Relaxed crystal structures

Na3MnCr3O8 (R-3m), relaxed in r2SCAN+U:
{"group": "R-3m", "cell": {"a": 5.873, "c": 16.153}, "sites": [["Na", "9d", 0.5, 0, 0.5], ["Mn", "3a", 0, 0, 0], ["Cr", "9e", 0.5, 0, 0], ["O", "6c", 0, 0, 0.2677], ["O", "18h", 0.1601, 0.8399, 0.063]]}

MnO(OH) (Pmn21), relaxed in r2SCAN+U:
{"group": "Pmn2_1", "cell": {"a": 2.877, "b": 4.464, "c": 5.302}, "sites": [["Mn", "2a", 0, 0.7243, 0], ["O", "2a", 0, 1.0083, 0.3822], ["O", "2a", 0, 0.5094, 0.6295], ["H", "2a", 0, 0.8167, 0.4857]]}

MnFeO2(OH)2 (P21), relaxed in r2SCAN+U:
{"group": "P2_1", "cell": {"a": 4.459, "b": 5.109, "c": 5.903, "beta": 89.66}, "sites": [["Mn", "2a", 0.7295, 0, 0.8752], ["Fe", "2a", 0.7112, -0.0114, 0.3695], ["O", "2a", 0.0028, 0.3681, 0.8809], ["O", "2a", 0.5046, 0.6379, 0.8838], ["O", "2a", 1.0036, 0.359, 0.3705], ["O", "2a", 0.5049, 0.6476, 0.3722], ["H", "2a", 0.8182, 0.4814, 0.8836], ["H", "2a", 0.823, 0.4739, 0.3719]]}

MnFeO2(OH)2 (Cc), relaxed in r2SCAN+U:
{"group": "Cc", "cell": {"a": 5.888, "b": 8.929, "c": 5.915, "beta": 120.11}, "sites": [["Mn", "4a", 0, 0.3647, 0], ["Fe", "4a", 0.4968, 0.356, 0.992], ["O", "4a", 0.1821, 0.5027, 0.3712], ["O", "4a", 0.8091, 0.2517, 0.6338], ["O", "4a", 0.6871, 0.5007, 0.3628], ["O", "4a", 0.3312, 0.2534, 0.6504], ["H", "4a", 0.2429, 0.4111, 0.4831], ["H", "4a", 0.7378, 0.4091, 0.4767]]}

MgMnO2(OH)2 (Fdd2), relaxed in r2SCAN:
{"group": "Fdd2", "cell": {"a": 8.55, "b": 9.675, "c": 5.954}, "sites": [["Mn", "8a", 0, 0, 0], ["Mg", "8a", 0, 0, 0.5032], ["O", "16b", 0.1255, 0.1666, 0.0171], ["O", "16b", 0.1207, 0.1796, 0.4849], ["H", "16b", 0.0262, 0.2412, 0.49]]}
